Relaxed structures from a DFT study of gaseous GeHMe2; name: hydridodimethylgermanium

They can include metastable forms and fragments. An ion may have rearranged or come apart. Learned potentials proposed many of the starting structures.

The neutral form of GeHMe2 (2 C, 1 Ge and 7 H atoms, doublet), relaxed in ωB97X-D3(BJ):
10
pbc="F F F"
Ge -0.202 -0.925 0.047
H -0.748 -1.63 -1.221
C -1.426 0.511 0.589
H -1.065 0.995 1.498
H -1.482 1.26 -0.207
H -2.427 0.12 0.772
C 1.582 -0.193 -0.314
H 1.989 0.279 0.581
H 1.513 0.56 -1.105
H 2.267 -0.977 -0.64

The cation of GeHMe2 (2 C, 1 Ge and 7 H atoms, charge +1, singlet), relaxed in ωB97X-D3(BJ):
10
pbc="F F F"
Ge -0.388 -0.102 0.507
H -1.291 -0.342 1.714
C 0.05 -1.596 -0.589
H 0.675 -2.275 0.003
H -0.864 -2.139 -0.844
H 0.585 -1.293 -1.487
C 0.233 1.672 0.203
H -0.636 2.313 0.019
H 0.919 1.72 -0.641
H 0.717 2.04 1.114

The anion of GeHMe2 (2 C, 1 Ge and 7 H atoms, charge -1, singlet), relaxed in ωB97X-D3(BJ):
10
pbc="F F F"
Ge -0.444 -0.481 -1.052
H -0.569 -1.943 -0.367
C -1.357 0.531 0.474
H -0.931 0.279 1.453
H -1.244 1.61 0.318
H -2.43 0.31 0.497
C 1.468 -0.133 -0.413
H 1.587 -0.308 0.663
H 1.74 0.909 -0.623
H 2.179 -0.774 -0.948
